Relaxed structures: amorphous Fe63B27Ta5Y5

A learned potential made each cell by melting and quenching, and DFT then relaxed it at 0 K.

A cell of the glass, with its volume free (B26Fe61Ta5Y5), relaxed in r2SCAN:
97
Lattice="10.2838 0 0 0 10.2838 0 0 0 10.2838" pbc="T T T"
Fe 9.352 6.846 0.057
B 1.251 7.364 0.067
Fe 4.927 8.005 0.26
B 9.323 1.799 0.4
Fe 3.18 3.674 0.364
Fe 7.679 8.822 0.422
Fe 7.084 1.678 0.628
B 2.298 1.59 0.742
Fe 9.863 4.017 0.738
Fe 7.024 6.472 0.754
B 2.583 8.296 0.825
Fe 3.218 6.262 1.035
Fe 4.409 1.623 1.322
B 1.389 3.203 1.288
B 5.185 6.236 1.561
B 4.469 9.713 1.577
Fe 5.826 4.05 1.671
B 10.281 5.907 1.749
Fe 8.723 0.273 1.76
Fe 0.428 1.497 1.939
Fe 1.062 7.654 2.003
Fe 8.423 2.795 2.096
Fe 2.322 10.111 2.108
Fe 8.426 5.126 2.246
Fe 6.288 0.022 2.257
B 3.732 4.175 2.287
Fe 1.745 4.945 2.285
B 0.17 9.654 2.445
Fe 5.922 8.075 2.542
Ta 8.77 7.742 2.564
B 6.042 2.099 2.724
Fe 2.582 2.545 2.813
Fe 3.523 8.179 2.943
B 7.552 1.343 3.211
Fe 6.451 5.829 3.19
Fe 0.073 3.528 3.338
Fe 4.056 5.871 3.364
B 2.162 6.658 3.44
Fe 4.199 0.716 3.498
Fe 4.726 3.283 3.926
Fe 0.219 6.121 3.907
Fe 8.042 9.772 4.016
Fe 7.309 3.401 4.106
Fe 0.997 8.761 4.088
Fe 1.35 0.901 4.195
B 2.869 9.652 4.243
B 5.023 7.369 4.409
Fe 9.164 1.629 4.479
B 3.191 2.048 4.766
Fe 8.297 5.646 4.788
Fe 7.021 7.667 4.773
Fe 6.291 1.216 4.853
Fe 5.109 9.385 4.993
Fe 9.344 7.945 5.184
B 9.804 10.001 5.207
Y 2.154 4.39 5.254
Ta 5.476 5.325 5.512
B 6.045 3.047 5.783
Fe 9.441 3.856 5.823
Y 2.683 7.687 6.008
Fe 3.331 0.438 6.084
B 7.39 4.17 6.091
Fe 0.137 6.23 6.315
Fe 4.119 2.831 6.522
Ta 7.728 9.59 6.54
Fe 5.54 7.749 6.597
Fe 7.789 2.196 6.764
Y 0.583 1.505 6.959
Fe 0.041 8.989 7.094
Fe 5.699 0.962 7.308
Fe 4.14 5.679 7.556
Y 7.692 6.346 7.708
Fe 6.137 3.806 7.812
B 1.935 5.877 7.913
B 2.253 9.732 7.939
Fe 4.287 9.29 8.025
Fe 2.185 3.839 8.107
Ta 10.127 4.588 8.26
Fe 0.43 7.232 8.457
B 4.977 7.278 8.526
B 4.135 3.893 8.6
Ta 3.242 1.576 8.747
B 8.806 8.595 8.674
Fe 6.571 8.67 8.679
B 6.864 2.03 8.76
Fe 8.837 2.581 8.898
Fe 8.088 0.363 8.955
Fe 2.883 7.504 9.096
B 3.119 5.292 9.285
Fe 0.899 2.56 9.715
Fe 5.608 0.213 9.84
Fe 5.33 2.815 9.782
Fe 5.155 5.473 9.789
Y 0.493 9.805 10.006
Fe 7.572 4.275 10.065
Fe 1.28 5.383 10.107
Fe 3.305 9.911 10.175

A cell of the glass, with its volume free (B28Fe65Ta5Y5), relaxed in r2SCAN:
103
Lattice="10.4797 0 0 0 10.4797 0 0 0 10.4797" pbc="T T T"
Fe 3.505 2.248 0.163
Fe 9.561 9.395 0.183
B 5.429 3.208 0.29
Fe 5.841 7.677 0.516
B 8.123 7.844 0.496
Fe 2.817 0.074 0.691
B 7.017 2.459 0.698
B 4.062 4.194 0.787
B 9.899 7.462 0.803
B 0.482 0.559 0.865
Fe 5.588 1.023 0.884
Fe 8.663 1.075 1.119
Fe 3.469 6.328 1.109
Fe 7.261 9.641 1.158
Fe 5.829 5.333 1.338
Fe 8.139 6.036 1.283
Y 0.337 5.195 1.406
B 1.78 1.533 1.604
Fe 8.279 3.739 1.619
Y 1.648 8.454 1.913
Fe 4.639 9.384 1.876
Fe 2.404 3.465 1.997
Fe 10.392 2.409 2.254
Fe 5.266 3.214 2.429
B 3.901 4.785 2.425
Fe 3.811 1.355 2.643
Fe 9.308 7.92 2.654
Fe 10.078 10.407 2.755
Ta 6.808 7.308 3.027
B 6.382 9.582 2.996
B 8.049 9.475 3.164
B 2.563 5.552 3.25
Y 7.43 1.543 3.525
Fe 7.088 4.558 3.503
B 3.04 10.173 3.495
B 9.252 3.59 3.565
Fe 1.759 1.694 3.77
Fe 4.914 5.557 3.925
Fe 0.877 4.125 3.988
Fe 9.066 5.652 3.983
B 0.073 8.611 4.048
Fe 0.754 6.647 4.138
Fe 5.047 10.344 4.142
B 4.925 1.929 4.337
Fe 3.526 3.536 4.299
Fe 1.362 10.039 4.629
Fe 10.189 2.008 4.837
Y 3.774 8.013 4.843
Fe 9.198 9.976 4.89
Fe 7.007 9.024 5.013
Fe 5.83 3.473 5.33
Fe 2.472 5.487 5.351
Fe 6.647 6.262 5.418
Fe 3.376 0.904 5.453
Fe 9.204 7.503 5.482
Fe 8.374 3.601 5.611
B 0.44 8.64 5.776
B 1.353 1.203 5.931
Fe 6.009 0.932 5.978
B 8.634 1.34 5.998
Fe 1.925 3.157 6.192
Fe 0.061 4.769 6.238
B 8.559 5.619 6.185
Fe 4.473 5.345 6.436
Fe 1.185 6.941 6.73
Fe 10.447 10.478 6.765
Fe 2.053 9.211 7.012
Fe 5.969 8.83 7.109
Fe 8.034 10.184 7.082
Fe 6.558 4.826 7.364
B 9.739 6.358 7.423
Fe 7.777 7.241 7.369
Fe 7.413 2.362 7.456
B 5.693 6.76 7.45
Fe 4.189 10.284 7.45
Fe 3.69 7.533 7.642
Ta 10.111 2.192 7.748
Fe 2.465 5.098 7.735
Fe 2.204 1.266 7.825
B 6.25 0.368 7.949
Fe 10.019 8.431 7.86
Y 4.59 2.66 8.008
Fe 8.688 4.614 8.055
B 1.824 3.209 8.412
B 9.381 10.307 8.667
Fe 0.32 4.666 8.909
B 5.548 7.83 8.9
Fe 7.658 8.833 9.157
B 3.547 0.338 9.325
Ta 4.614 5.656 9.339
Ta 1.192 10.082 9.26
Ta 1.549 7.056 9.384
Fe 7.601 0.88 9.503
Fe 7.116 6.285 9.523
Fe 9.421 6.748 9.489
Fe 6.919 3.838 9.551
Fe 5.478 9.926 9.618
B 9.9 0.97 9.904
Fe 3.577 8.524 9.914
Fe 9.097 2.936 10.02
Fe 2.409 4.471 10.018
B 8.744 4.916 10.148
Fe 1.011 2.433 10.274

A cell of the glass, with its volume free (B26Fe61Ta5Y5), relaxed in r2SCAN:
97
Lattice="10.318 0 0 0 10.318 0 0 0 10.318" pbc="T T T"
B 1.006 6.256 0.03
Fe 7.581 3.462 0.06
Fe 2.136 8.12 0.114
Fe 7.597 7.491 0.342
Fe 4.422 9.679 0.433
B 5.782 8.281 0.975
Fe 3.994 2.359 1.105
B 2.26 6.309 1.084
B 9.424 3.807 1.227
Fe 5.737 4.8 1.243
Y 9.252 1.222 1.372
Fe 4.121 7.151 1.497
Fe 1.162 2.973 1.583
Fe 6.973 9.775 1.564
Fe 8.224 5.476 1.658
Y 9.818 7.991 1.698
Fe 3.227 4.75 1.835
B 5.119 0.688 1.896
Fe 0.562 5.284 1.862
Y 2.286 0.064 2.054
B 7.989 3.42 2.188
Fe 6.219 2.358 2.291
Fe 6.507 7.086 2.471
B 2.733 2.759 2.79
Fe 4.983 9.139 2.773
B 4.816 5.827 3.065
Fe 9.639 3.912 3.334
Fe 4.462 3.766 3.448
Y 2.499 7.239 3.522
Ta 6.878 4.837 3.818
Fe 7.574 8.706 3.819
Fe 1.098 1.84 3.86
Fe 8.042 2.111 3.936
B 0.515 5.705 3.859
Fe 3.943 1.48 3.962
Fe 6.093 0.381 4.2
Fe 8.888 6.342 4.205
Fe 1.989 4.119 4.358
Fe 5.132 7.555 4.506
B 4.059 9.478 4.542
B 8.144 0.111 4.809
Fe 2.295 0.062 4.995
B 0.097 3.12 5.075
Y 10.316 8.73 5.125
Fe 5.863 2.941 5.161
B 10.117 4.833 5.195
Fe 4.32 5.37 5.247
B 3.766 3.296 5.444
Fe 7.111 7.243 5.716
Fe 8.376 3.652 5.809
Fe 1.377 6.133 5.855
Ta 9.787 1.184 6.023
Fe 3.094 8.189 6.018
Fe 7.212 1.345 6.209
Fe 2.025 2.342 6.181
Fe 4.545 1.442 6.476
Fe 6.478 4.998 6.496
Fe 5.228 9.342 6.509
Fe 7.834 9.401 6.703
B 4.825 3.67 6.887
Ta 9.283 6.301 6.901
Fe 0.113 3.734 7.038
Fe 2.869 4.518 7.105
Fe 4.879 6.768 7.278
Ta 2.083 0.034 7.448
B 2.743 6.634 7.389
B 8.68 2.533 7.649
B 10.011 9.812 7.616
B 6.217 0.55 7.758
Fe 1.193 7.966 7.773
Fe 6.433 2.654 8.008
Fe 7.224 6.72 8.216
Fe 0.249 1.589 8.327
B 1.629 3.236 8.305
Fe 8.172 4.439 8.256
Fe 0.998 5.532 8.319
Fe 8.318 0.67 8.631
Fe 3.772 2.916 8.637
Fe 3.631 8.417 8.583
Fe 9.009 8.357 8.718
Fe 4.32 0.608 8.757
Fe 5.553 4.748 8.796
Ta 6.335 9.027 9.053
Fe 3.22 6.093 9.371
B 0.31 7.53 9.501
Fe 10.099 3.497 9.596
Fe 0.41 9.795 9.678
B 2.615 9.975 9.726
Fe 2.01 1.639 9.858
Fe 9.335 5.811 9.877
Fe 5.431 6.784 9.948
B 7.202 5.519 9.975
B 5.498 3.074 10.097
Fe 2.092 4.18 10.136
Fe 6.335 1.147 10.213
B 4.145 4.196 10.302
B 8.349 9.543 10.276

A cell of the glass, with its volume free (B28Fe65Ta5Y5), relaxed in r2SCAN:
103
Lattice="10.4589 0 0 0 10.4589 0 0 0 10.4589" pbc="T T T"
Fe 7.306 1.281 0.077
Fe 6.327 3.772 0.143
Fe 5 5.817 0.108
B 9.189 6.249 0.156
Fe 2.738 6.922 0.427
Fe 10.343 9.556 0.529
Fe 0.748 3.409 0.733
B 8.243 4.835 0.652
Fe 6.588 9.337 0.675
Fe 2.289 9.287 0.782
Fe 4.907 1.929 1.016
Fe 1.914 1.208 1.058
Fe 0.265 7.302 1.272
Fe 8.765 3.005 1.394
Fe 7.279 6.625 1.363
Fe 4.366 10.099 1.621
B 6.875 2.329 1.745
Fe 4.814 7.705 1.668
B 3.695 5.91 1.822
Fe 8.681 0.543 1.905
B 2.537 3.036 1.952
Fe 1.792 5.126 2.124
Fe 4.337 4.008 2.151
Fe 9.684 5.299 2.205
Fe 8.321 8.627 2.226
B 5.348 5.787 2.349
Fe 6.975 4.438 2.377
B 6.099 8.944 2.634
Fe 2.535 7.672 2.661
B 2.473 10.33 2.722
Fe 6.359 0.523 2.853
B 5.632 2.567 2.947
Fe 3.678 1.546 3.108
Ta 0.487 9.22 3.144
B 0.696 6.741 3.214
Y 0.274 2.235 3.267
B 7.961 5.955 3.351
Fe 6.358 7.099 3.563
Fe 7.654 2.452 3.653
Fe 3.814 6.203 3.897
Fe 2.767 3.577 4.002
Fe 9.333 7.261 4.087
B 8.265 0.596 4.323
B 9 9.379 4.338
Fe 8.746 4.431 4.385
Fe 0.764 5.05 4.485
Y 4.155 9.222 4.501
Fe 7.027 9.198 4.484
Y 5.524 4.428 4.751
Fe 1.677 0.2 4.904
B 10.006 0.205 4.947
B 3.108 1.884 5.096
B 7.709 6.242 5.121
Ta 1.718 7.308 5.308
B 2.669 5.058 5.356
Fe 9.009 2.127 5.668
Y 5.883 1.409 5.819
Fe 5.83 7.047 5.792
Fe 1.291 2.757 5.855
B 10.055 4.054 5.886
Fe 10.222 8.771 6.064
Fe 9.734 6.204 6.214
Fe 8.343 10.19 6.36
Fe 3.468 3.452 6.643
Fe 3.829 6.11 6.586
B 1.793 9.436 6.624
Fe 6.004 9.174 6.702
Fe 2.832 0.908 6.911
Fe 7.861 7.624 6.886
Fe 0.238 0.659 7.046
Y 7.475 4.407 7.077
Ta 1.415 4.894 7.374
Fe 3.536 8.444 7.351
Fe 10.008 3.011 7.642
Fe 1.184 7.602 7.872
B 9.597 7.584 7.853
Fe 8.19 1.489 8.009
Fe 4.669 0.025 8.068
Fe 5.676 7.11 8.237
B 3.876 2.295 8.254
Fe 4.905 4.401 8.363
Fe 9.546 5.581 8.547
Fe 9.579 9.551 8.541
Fe 1.737 2.264 8.555
Fe 7.016 9.968 8.706
Fe 3.34 6.241 8.794
Fe 1.686 10.046 8.868
Fe 5.767 2.079 8.957
B 0.371 3.81 9.254
B 2.686 8.198 9.253
Fe 8.515 3.441 9.513
Fe 7.249 5.778 9.518
B 10.148 7.37 9.559
Fe 3.451 0.944 9.802
Fe 8.193 7.97 9.773
Fe 4.528 8.765 9.808
Ta 10.077 1.406 9.935
B 1.145 8.112 9.96
B 5.411 0.283 10.128
Fe 0.958 5.649 10.078
Ta 3.18 3.815 10.181
B 6.16 7.524 10.281
B 8.454 9.973 10.437
